Relaxed structures from a DFT study of these cases:
- a layer of atomic N on the Al/Sc-terminated Al3Sc(111) surface; 4.6 N atoms/nm²
- subsurface interstitial N under the Al/Sc-terminated Al3Sc(111) surface
- inward diffusion of N at the Al/Sc-terminated Al3Sc(111) surface
- outward diffusion of N at the Al/Sc-terminated Al3Sc(111) surface
- the transition state for diffusion of N into the Al/Sc-terminated Al3Sc(111) surface

They can include metastable forms, forms that only their symmetry keeps from distorting, and reference structures, such as a clean host or a free molecule. Many lattices were held, and may come from another functional. Learned potentials proposed many of the starting structures, and made any amorphous part.

A slab (54 Al, 4 N and 18 Sc atoms), relaxed in rev-vdW-DF2 with the first 24 atoms held:
76
Lattice="10.0212 0 0 -5.0106 8.6786 0 0 0 25.3" pbc="T T F"
Sc 3.34 0 5.5
Al 8.351 0 5.5
Al 0.835 1.446 5.5
Al 5.846 1.446 5.5
Sc -1.67 2.893 5.5
Al 3.34 2.893 5.5
Al 0.835 4.339 5.5
Al 5.846 4.339 5.5
Al -1.67 5.786 5.5
Sc 3.34 5.786 5.5
Al -4.176 7.232 5.5
Al 0.835 7.232 5.5
Al 1.67 0 7.862
Sc 6.681 0 7.862
Al -0.835 1.446 7.862
Al 4.176 1.446 7.862
Sc 1.67 2.893 7.862
Al 6.681 2.893 7.862
Al -0.835 4.339 7.862
Al 4.175 4.339 7.862
Sc -3.34 5.786 7.862
Al 1.67 5.786 7.862
Al -0.835 7.232 7.862
Al 4.175 7.232 7.862
Sc -0.008 0.013 10.225
Al 7.5 1.447 10.245
Al 0.001 2.902 10.218
Al 2.514 4.326 10.245
Al 7.505 4.352 10.236
Sc 0.015 5.786 10.225
Al 5.026 5.783 10.236
Al -2.5 7.241 10.225
Al 2.513 7.238 10.218
Al 5.014 0.004 10.262
Al 2.507 1.451 10.262
Sc 5.012 2.895 10.257
Al 8.379 0.022 12.628
Al 0.846 1.517 12.577
Sc -1.674 2.899 12.603
Al 0.84 4.375 12.628
Al 5.873 4.387 12.633
Al -1.649 5.766 12.563
Sc 3.347 5.786 12.603
Al 5.818 7.241 12.563
Al 0.89 7.278 12.578
Al 5.815 1.455 12.668
Al 3.362 2.871 12.668
Sc -1.695 8.637 12.69
Al 1.351 0.209 14.86
Al -0.496 7.062 14.86
Sc 6.772 0.068 15.039
Sc 1.681 3.006 15.039
Al 6.7 3.022 14.993
Al -0.83 4.392 15.025
Al 4.276 4.42 14.993
Al 4.217 7.264 15.025
Al -0.918 1.655 15.084
Al 1.89 5.818 15.084
Sc -3.135 6.143 15.123
N -1.991 8.125 15.058
Al 3.998 1.141 15.26
Sc 5.003 2.881 17.213
Sc 0.005 0.207 17.406
Al -2.459 4.305 17.389
Al 4.954 5.811 17.388
Sc 0.175 5.895 17.407
N -3.201 6.031 17.441
Al -0.102 3.071 17.491
Al 2.708 7.235 17.492
Al 7.511 1.607 17.596
Al 2.644 4.417 17.596
Al 5.152 0.259 17.819
Al 2.656 1.701 17.818
Al -2.379 7.455 18.238
N 1.691 0.288 18.433
N -0.6 7.395 18.434

A slab (54 Al, 4 N and 18 Sc atoms), relaxed in rev-vdW-DF2 with the first 24 atoms held:
76
Lattice="10.0212 0 0 -5.0106 8.6786 0 0 0 25.3" pbc="T T F"
Sc 3.34 0 5.5
Al 8.351 0 5.5
Al 0.835 1.446 5.5
Al 5.846 1.446 5.5
Sc -1.67 2.893 5.5
Al 3.34 2.893 5.5
Al 0.835 4.339 5.5
Al 5.846 4.339 5.5
Al -1.67 5.786 5.5
Sc 3.34 5.786 5.5
Al -4.176 7.232 5.5
Al 0.835 7.232 5.5
Al 1.67 0 7.862
Sc 6.681 0 7.862
Al -0.835 1.446 7.862
Al 4.176 1.446 7.862
Sc 1.67 2.893 7.862
Al 6.681 2.893 7.862
Al -0.835 4.339 7.862
Al 4.175 4.339 7.862
Sc -3.34 5.786 7.862
Al 1.67 5.786 7.862
Al -0.835 7.232 7.862
Al 4.175 7.232 7.862
Al 5.015 0.006 10.24
Sc 10.007 0.005 10.246
Al 2.504 1.453 10.227
Al 7.511 1.45 10.24
Al 0.014 2.899 10.21
Al -2.508 4.349 10.23
Al 2.518 4.334 10.229
Sc 0.011 5.799 10.249
Al 5.015 5.784 10.227
Al -2.517 7.218 10.222
Al 2.503 7.246 10.237
Sc 5.023 2.884 10.292
Sc -1.608 2.93 12.545
Al 0.826 1.457 12.586
Al 3.33 2.878 12.623
Al 0.861 4.358 12.607
Al 5.888 4.383 12.631
Al -1.652 5.796 12.614
Sc 3.344 5.792 12.58
Al 5.827 7.218 12.6
Sc -1.721 8.645 12.552
Al 8.317 0.037 12.67
Al 0.85 7.284 12.661
Al 5.795 1.521 12.881
N 5.622 1.799 14.913
Al 6.95 3.088 14.923
Al -3.482 8.656 14.887
Al 3.879 1.169 15.044
Al -0.845 1.513 15.015
Sc 1.676 2.882 14.976
Al -0.736 4.387 14.988
Al 4.152 4.426 14.952
Al 1.757 5.778 14.983
Al -0.793 7.182 14.955
Al 4.173 7.203 15.024
Sc -3.296 5.85 15.125
Sc 1.672 8.666 15.197
Sc 5.106 2.67 16.945
Sc 0.067 0.054 17.362
Al -0.043 2.943 17.411
Al 7.59 4.136 17.379
Al 4.906 5.662 17.404
Sc 0.15 5.823 17.376
Al 2.635 4.241 17.516
N -3.259 5.815 17.547
Al 2.704 7.116 17.521
Al 2.715 1.521 17.646
Al 5.148 0.031 17.81
Al 7.623 1.441 17.806
Al -2.397 7.274 18.268
N 1.746 0.166 18.393
N -0.621 7.217 18.548

A slab (54 Al, 4 N and 18 Sc atoms), relaxed in rev-vdW-DF2 with the first 24 atoms held:
76
Lattice="10.0212 0 0 -5.0106 8.6786 0 0 0 25.3" pbc="T T F"
Sc 3.34 0 5.5
Al 8.351 0 5.5
Al 0.835 1.446 5.5
Al 5.846 1.446 5.5
Sc -1.67 2.893 5.5
Al 3.34 2.893 5.5
Al 0.835 4.339 5.5
Al 5.846 4.339 5.5
Al -1.67 5.786 5.5
Sc 3.34 5.786 5.5
Al -4.176 7.232 5.5
Al 0.835 7.232 5.5
Al 1.67 0 7.862
Sc 6.681 0 7.862
Al -0.835 1.446 7.862
Al 4.176 1.446 7.862
Sc 1.67 2.893 7.862
Al 6.681 2.893 7.862
Al -0.835 4.339 7.862
Al 4.175 4.339 7.862
Sc -3.34 5.786 7.862
Al 1.67 5.786 7.862
Al -0.835 7.232 7.862
Al 4.175 7.232 7.862
Al 5.033 0.006 10.244
Al 2.499 1.453 10.233
Al 7.519 1.453 10.237
Al 0.005 2.896 10.225
Sc 5.023 2.893 10.247
Al 2.509 4.329 10.219
Al -2.508 4.366 10.219
Al 5.023 5.793 10.233
Al -2.509 7.241 10.23
Al 2.509 7.24 10.238
Sc 10.004 0.008 10.277
Sc 0.011 5.796 10.251
Sc 3.367 0.013 12.574
Al 5.897 1.439 12.643
Al 0.835 1.474 12.616
Al 3.345 2.875 12.6
Sc -1.677 2.971 12.556
Al 0.842 4.351 12.608
Al 5.86 4.358 12.624
Sc 3.344 5.726 12.563
Al -1.672 5.821 12.608
Al 5.853 7.213 12.611
Al 0.881 7.242 12.663
Al 8.413 0.002 12.841
Al 1.739 0.009 14.915
N 8.689 0.038 14.871
Al 4.224 6.966 14.938
Al -0.845 7.253 14.942
Al 4.131 1.412 15.001
Al -0.853 1.804 14.988
Sc 1.679 2.906 14.986
Al 6.662 2.913 15.001
Al 4.179 4.261 14.967
Al -0.827 4.449 14.98
Al 1.732 5.761 15.016
Sc -3.317 5.812 15.127
Sc 1.636 8.677 15.188
Sc 9.907 0.072 17.107
Sc 4.951 2.823 17.292
Al 4.756 5.741 17.294
Al -0.118 2.984 17.38
Al 7.539 4.139 17.4
Sc 0.008 5.887 17.365
Al 2.462 4.302 17.603
N 6.606 5.745 17.577
Al 2.524 7.1 17.643
Al 2.523 1.523 17.655
Al 4.965 0.12 17.815
Al 7.427 1.512 17.803
Al -2.608 7.281 18.214
N 1.48 0.148 18.286
N -0.829 7.281 18.485

A slab (54 Al, 4 N and 18 Sc atoms), relaxed in rev-vdW-DF2 with the first 24 atoms held:
76
Lattice="10.0212 0 0 -5.0106 8.6786 0 0 0 25.3" pbc="T T F"
Sc 3.34 0 5.5
Al 8.351 0 5.5
Al 0.835 1.446 5.5
Al 5.846 1.446 5.5
Sc -1.67 2.893 5.5
Al 3.34 2.893 5.5
Al 0.835 4.339 5.5
Al 5.846 4.339 5.5
Al -1.67 5.786 5.5
Sc 3.34 5.786 5.5
Al -4.176 7.232 5.5
Al 0.835 7.232 5.5
Al 1.67 0 7.862
Sc 6.681 0 7.862
Al -0.835 1.446 7.862
Al 4.176 1.446 7.862
Sc 1.67 2.893 7.862
Al 6.681 2.893 7.862
Al -0.835 4.339 7.862
Al 4.175 4.339 7.862
Sc -3.34 5.786 7.862
Al 1.67 5.786 7.862
Al -0.835 7.232 7.862
Al 4.175 7.232 7.862
Sc -0.007 0.012 10.247
Al 5.019 0.005 10.229
Al 2.502 1.465 10.238
Al 7.514 1.456 10.242
Al -0.001 2.9 10.24
Sc 5.016 2.904 10.241
Al 2.509 4.348 10.23
Al -2.506 4.35 10.249
Sc 0 5.791 10.236
Al 5.025 5.793 10.242
Al -2.51 7.231 10.237
Al 2.502 7.239 10.237
Sc 3.363 0.018 12.577
Al 0.848 1.46 12.622
Al 5.852 1.463 12.6
Al 3.348 2.914 12.592
Sc 8.365 2.86 12.643
Al 0.826 4.344 12.59
Al 5.866 4.369 12.642
Al -1.69 5.785 12.621
Sc 3.342 5.793 12.612
Al -4.158 7.229 12.567
Al 0.823 7.225 12.608
Al 3.333 8.666 12.644
Al 1.883 0.148 14.937
Sc 6.584 0.011 14.991
Al 4.182 1.48 14.982
Al 6.687 2.922 15.01
Sc 1.693 2.979 14.966
Al -0.895 4.334 15.009
Al 4.16 4.395 15.043
Al 1.64 5.789 14.982
Al -0.852 7.23 14.962
Al 3.977 7.157 15.047
Al 9.24 1.328 15.116
Sc -3.385 5.916 15.166
N -4.729 8.324 15.651
Sc 4.952 2.842 17.28
Al 7.53 4.193 17.338
Al -0.11 2.953 17.396
Sc 0.022 5.827 17.357
Al 2.506 7.152 17.402
Al 7.437 1.478 17.519
Al 4.739 5.69 17.542
N 6.622 5.86 17.534
Al 2.473 4.288 17.595
Sc 9.927 0.041 17.662
Al 5.033 0.105 17.728
Al 2.58 1.546 17.701
Al -2.474 7.291 18.271
N 1.679 0.172 18.496
N -0.694 7.268 18.49

A slab (54 Al, 4 N and 18 Sc atoms), relaxed in rev-vdW-DF2 with the first 24 atoms held:
76
Lattice="10.0212 0 0 -5.0106 8.6786 0 0 0 25.3" pbc="T T F"
Sc 3.34 0 5.5
Al 8.351 0 5.5
Al 0.835 1.446 5.5
Al 5.846 1.446 5.5
Sc -1.67 2.893 5.5
Al 3.34 2.893 5.5
Al 0.835 4.339 5.5
Al 5.846 4.339 5.5
Al -1.67 5.786 5.5
Sc 3.34 5.786 5.5
Al -4.176 7.232 5.5
Al 0.835 7.232 5.5
Al 1.67 0 7.862
Sc 6.681 0 7.862
Al -0.835 1.446 7.862
Al 4.176 1.446 7.862
Sc 1.67 2.893 7.862
Al 6.681 2.893 7.862
Al -0.835 4.339 7.862
Al 4.175 4.339 7.862
Sc -3.34 5.786 7.862
Al 1.67 5.786 7.862
Al -0.835 7.232 7.862
Al 4.175 7.232 7.862
Al 5.018 0.001 10.225
Al 2.494 1.46 10.234
Al 7.511 1.455 10.237
Al 0.003 2.895 10.233
Sc 5.01 2.898 10.249
Al -2.507 4.344 10.234
Al 2.505 4.335 10.248
Al 5.013 5.785 10.246
Al -2.506 7.23 10.232
Al 2.502 7.229 10.239
Sc 5.002 8.675 10.242
Sc 0.004 5.785 10.25
Al 0.841 1.458 12.543
Sc 3.376 0.015 12.566
Al 8.346 0.031 12.641
Al 5.829 1.458 12.611
Al 3.315 2.896 12.641
Sc 8.329 2.906 12.621
Al 0.844 4.323 12.646
Al 5.831 4.369 12.625
Al -1.668 5.784 12.614
Sc 3.359 5.82 12.624
Al -4.146 7.237 12.62
Al 0.853 7.223 12.606
Al -0.808 7.168 14.941
Al -3.106 8.506 14.941
Al 4.128 1.425 15.049
Al 6.569 2.908 15.004
Al 4.087 4.352 15.003
Al 1.747 5.766 15.01
Al 4.308 7.503 15.049
Sc 1.572 8.671 14.979
Al 8.902 1.632 15.093
Sc 1.553 2.717 15.086
Al -0.827 4.335 15.053
Sc 6.693 5.726 15.062
N 0.355 0.6 15.515
Sc 4.957 2.989 17.325
Sc 0.078 5.95 17.344
Al 4.786 5.923 17.257
Al -2.392 4.219 17.398
Al 2.573 7.352 17.364
Sc -0.048 0.316 17.553
Al 7.394 1.558 17.553
Al 2.516 4.434 17.577
Al 5.009 0.212 17.735
Al -0.049 3.155 17.656
N 6.597 5.742 17.665
Al 2.632 1.664 17.947
Al -2.519 7.277 18.211
N -0.733 7.359 18.432
N 1.685 0.188 18.454

A slab (54 Al, 4 N and 18 Sc atoms), relaxed in rev-vdW-DF2 with the first 24 atoms held:
76
Lattice="10.0212 0 0 -5.0106 8.6786 0 0 0 25.3" pbc="T T F"
Sc 3.34 0 5.5
Al 8.351 0 5.5
Al 0.835 1.446 5.5
Al 5.846 1.446 5.5
Sc -1.67 2.893 5.5
Al 3.34 2.893 5.5
Al 0.835 4.339 5.5
Al 5.846 4.339 5.5
Al -1.67 5.786 5.5
Sc 3.34 5.786 5.5
Al -4.176 7.232 5.5
Al 0.835 7.232 5.5
Al 1.67 0 7.862
Sc 6.681 0 7.862
Al -0.835 1.446 7.862
Al 4.176 1.446 7.862
Sc 1.67 2.893 7.862
Al 6.681 2.893 7.862
Al -0.835 4.339 7.862
Al 4.175 4.339 7.862
Sc -3.34 5.786 7.862
Al 1.67 5.786 7.862
Al -0.835 7.232 7.862
Al 4.175 7.232 7.862
Sc -0.005 0.012 10.232
Al 7.51 1.456 10.234
Al 0.004 2.896 10.241
Sc 5.007 2.895 10.249
Al -2.504 4.348 10.23
Al 2.508 4.334 10.24
Sc 0.016 5.79 10.239
Al 5.017 5.787 10.228
Al -2.494 7.246 10.23
Al 2.508 7.24 10.237
Al 5.02 0.004 10.252
Al 2.498 1.456 10.255
Al -4.178 7.243 12.54
Al 8.352 0.024 12.61
Al 0.803 1.448 12.631
Al 5.837 1.451 12.633
Al 3.321 2.878 12.634
Sc 8.33 2.917 12.61
Al 0.847 4.329 12.625
Al 5.841 4.331 12.598
Al -1.642 5.79 12.569
Sc 3.365 5.772 12.605
Al 0.861 7.226 12.623
Sc -1.672 8.678 12.651
Sc -3.31 5.807 14.912
Al -0.777 7.205 14.934
Al 4.096 7.3 14.911
Al 1.711 0.001 15.015
Sc 6.66 0.014 15.024
Al 9.112 1.557 15.02
Sc 1.665 2.86 15.045
Al 6.694 2.91 15.031
Al 4.166 4.341 15.027
Al -0.823 4.36 15.015
Al 1.763 5.776 15.037
Al 4.163 1.41 15.121
N 5.686 7.354 15.985
Al 5.062 5.991 17.308
Sc 0.065 0.189 17.389
Sc 5.047 2.992 17.362
Sc 0.096 5.931 17.363
Al -0.029 3.056 17.455
Al -2.357 4.242 17.451
Al 2.644 7.226 17.451
Al 7.511 1.547 17.552
Al 2.591 4.429 17.583
Al 5.083 0.2 17.73
Al 2.644 1.609 17.794
N 6.687 5.642 18.151
N 1.713 0.18 18.487
Al -2.465 7.252 18.513
N -0.663 7.365 18.471

A slab (54 Al, 4 N and 18 Sc atoms), relaxed in rev-vdW-DF2 with the first 24 atoms held:
76
Lattice="10.0212 0 0 -5.0106 8.6786 0 0 0 25.3" pbc="T T F"
Sc 3.34 0 5.5
Al 8.351 0 5.5
Al 0.835 1.446 5.5
Al 5.846 1.446 5.5
Sc -1.67 2.893 5.5
Al 3.34 2.893 5.5
Al 0.835 4.339 5.5
Al 5.846 4.339 5.5
Al -1.67 5.786 5.5
Sc 3.34 5.786 5.5
Al -4.176 7.232 5.5
Al 0.835 7.232 5.5
Al 1.67 0 7.862
Sc 6.681 0 7.862
Al -0.835 1.446 7.862
Al 4.176 1.446 7.862
Sc 1.67 2.893 7.862
Al 6.681 2.893 7.862
Al -0.835 4.339 7.862
Al 4.175 4.339 7.862
Sc -3.34 5.786 7.862
Al 1.67 5.786 7.862
Al -0.835 7.232 7.862
Al 4.175 7.232 7.862
Sc 0.003 0.007 10.241
Al 5.021 0.006 10.23
Al 7.516 1.448 10.231
Al 2.503 1.464 10.235
Al 0.004 2.898 10.227
Sc 5.017 2.903 10.242
Al 2.512 4.345 10.244
Al -2.509 4.353 10.237
Sc 0.004 5.789 10.234
Al 5.017 5.791 10.247
Al -2.507 7.233 10.235
Al 2.511 7.235 10.242
Sc 3.352 0.016 12.574
Al 8.354 0.013 12.606
Al 0.836 1.459 12.621
Al 5.844 1.455 12.591
Al 3.347 2.91 12.616
Sc 8.348 2.894 12.584
Al 0.849 4.341 12.606
Al 5.866 4.365 12.633
Al -1.667 5.793 12.605
Sc 3.371 5.809 12.648
Al -4.157 7.245 12.634
Al 0.843 7.225 12.597
Al 1.672 0.011 14.941
Sc 6.642 0.011 14.949
Al -0.825 7.236 14.92
Al 4.13 1.386 14.988
Al 9.142 1.485 14.99
Sc 1.688 2.9 15.011
Al 6.694 2.883 14.979
Al -0.842 4.311 14.968
Al 4.196 4.337 15.009
Al 1.679 5.793 14.953
Sc -3.27 5.804 15.13
Al 4.182 7.245 15.132
N 4.233 7.005 17.1
Sc 4.958 2.787 17.215
Sc -0.041 5.826 17.313
Sc 0.049 0.163 17.402
Al -0.079 3.01 17.385
Al 7.564 4.086 17.413
Al 2.423 7.105 17.371
Al 7.479 1.463 17.531
N -3.092 5.832 17.534
Al 2.492 4.283 17.633
Al 5.087 5.471 17.596
Al 5.079 0.132 17.671
Al 2.629 1.557 17.787
Al -2.378 7.341 18.296
N 1.688 0.169 18.508
N -0.589 7.323 18.49

A slab (54 Al, 4 N and 18 Sc atoms), relaxed in rev-vdW-DF2 with the first 24 atoms held:
76
Lattice="10.0212 0 0 -5.0106 8.6786 0 0 0 25.3" pbc="T T F"
Sc 3.34 0 5.5
Al 8.351 0 5.5
Al 0.835 1.446 5.5
Al 5.846 1.446 5.5
Sc -1.67 2.893 5.5
Al 3.34 2.893 5.5
Al 0.835 4.339 5.5
Al 5.846 4.339 5.5
Al -1.67 5.786 5.5
Sc 3.34 5.786 5.5
Al -4.176 7.232 5.5
Al 0.835 7.232 5.5
Al 1.67 0 7.862
Sc 6.681 0 7.862
Al -0.835 1.446 7.862
Al 4.176 1.446 7.862
Sc 1.67 2.893 7.862
Al 6.681 2.893 7.862
Al -0.835 4.339 7.862
Al 4.175 4.339 7.862
Sc -3.34 5.786 7.862
Al 1.67 5.786 7.862
Al -0.835 7.232 7.862
Al 4.175 7.232 7.862
Al 2.497 1.467 10.223
Al 7.531 1.458 10.239
Al 0.017 2.909 10.232
Al -2.51 4.348 10.237
Al 2.495 4.342 10.227
Sc 0 5.794 10.247
Al 5.016 5.781 10.247
Al -2.51 7.216 10.216
Al 2.509 7.239 10.23
Al 0.028 8.677 10.214
Sc 0.012 0.008 10.266
Sc 5.01 2.892 10.266
Sc -1.634 8.652 12.543
Al 8.341 0.012 12.632
Al 0.829 1.477 12.638
Al 5.862 1.469 12.604
Sc -1.669 2.912 12.613
Al 3.318 2.912 12.629
Al 0.821 4.37 12.633
Al -1.683 5.788 12.613
Sc 3.336 5.786 12.606
Al 0.85 7.224 12.609
Al 5.833 7.237 12.62
Al 5.856 4.373 12.655
N 2.502 1.497 13.83
Al 1.649 0.041 14.97
Sc 6.63 0.048 14.976
Al 9.088 1.553 15.001
Al 6.66 2.953 14.994
Al -0.895 4.412 15.021
Al 4.147 4.414 15.013
Al 1.709 5.847 15.021
Al -0.841 7.253 14.958
Al 4.133 7.282 14.981
Al 4.118 1.421 15.051
Sc 1.588 2.961 15.132
Sc -3.358 5.886 15.114
Sc -0.009 0.188 17.31
Sc 4.925 2.933 17.268
Al 4.757 5.859 17.349
Al 7.569 4.236 17.367
Sc 0.05 5.888 17.367
Al 2.555 7.293 17.429
Al 7.426 1.533 17.542
Al -0.144 3.029 17.533
N 6.607 5.822 17.599
Al 2.511 4.41 17.681
Al 5.001 0.224 17.765
Al 2.556 1.602 17.759
Al -2.552 7.33 18.245
N -0.76 7.361 18.392
N 1.585 0.207 18.47

A slab (54 Al, 4 N and 18 Sc atoms), relaxed in rev-vdW-DF2 with the first 24 atoms held:
76
Lattice="10.0212 0 0 -5.0106 8.6786 0 0 0 25.3" pbc="T T F"
Sc 3.34 0 5.5
Al 8.351 0 5.5
Al 0.835 1.446 5.5
Al 5.846 1.446 5.5
Sc -1.67 2.893 5.5
Al 3.34 2.893 5.5
Al 0.835 4.339 5.5
Al 5.846 4.339 5.5
Al -1.67 5.786 5.5
Sc 3.34 5.786 5.5
Al -4.176 7.232 5.5
Al 0.835 7.232 5.5
Al 1.67 0 7.862
Sc 6.681 0 7.862
Al -0.835 1.446 7.862
Al 4.176 1.446 7.862
Sc 1.67 2.893 7.862
Al 6.681 2.893 7.862
Al -0.835 4.339 7.862
Al 4.175 4.339 7.862
Sc -3.34 5.786 7.862
Al 1.67 5.786 7.862
Al -0.835 7.232 7.862
Al 4.175 7.232 7.862
Al 2.512 1.448 10.238
Al 7.516 1.448 10.249
Al 0.002 2.89 10.243
Sc 5.042 2.925 10.2
Al -2.486 4.344 10.249
Al 2.517 4.382 10.181
Al 5.034 5.794 10.245
Al -2.497 7.224 10.243
Al 2.506 7.244 10.242
Sc 5.008 8.668 10.246
Al 5.027 0.025 10.297
Sc 0.015 5.79 10.262
Al 3.275 2.97 12.423
Al 0.789 1.41 12.605
Sc 8.323 2.854 12.639
Al 0.855 4.313 12.631
Al -1.652 5.745 12.639
Sc 3.361 5.783 12.618
Al 5.857 7.187 12.634
Sc 3.32 0.006 12.664
Al 5.87 4.342 12.652
Al 0.86 7.242 12.658
Al 3.358 8.66 12.655
Al 5.756 1.506 12.78
N 4.002 1.79 13.646
Sc 1.85 2.755 14.919
Al -0.778 1.45 15.032
Al -0.729 4.26 15.017
Al 1.817 5.681 15.017
Al -0.729 7.124 14.978
Al -3.353 8.575 15.011
Al 6.786 2.806 15.106
Al 4.285 4.33 15.082
Sc -3.24 5.718 15.138
Al 4.276 7.167 15.065
Sc 1.793 8.556 15.108
Al 4.24 1.156 15.375
Sc 0.105 0.065 17.416
Al 0.107 2.927 17.441
Sc 5.147 2.852 17.431
Al -2.249 4.096 17.389
Sc 0.204 5.813 17.372
Al 4.933 5.762 17.418
Al 2.722 7.15 17.502
Al 2.656 4.265 17.619
Al 7.632 1.435 17.694
N -3.233 5.662 17.672
Al 2.731 1.521 17.785
Al 5.212 0.095 17.907
Al -2.367 7.196 18.268
N 1.788 0.09 18.434
N -0.58 7.227 18.499
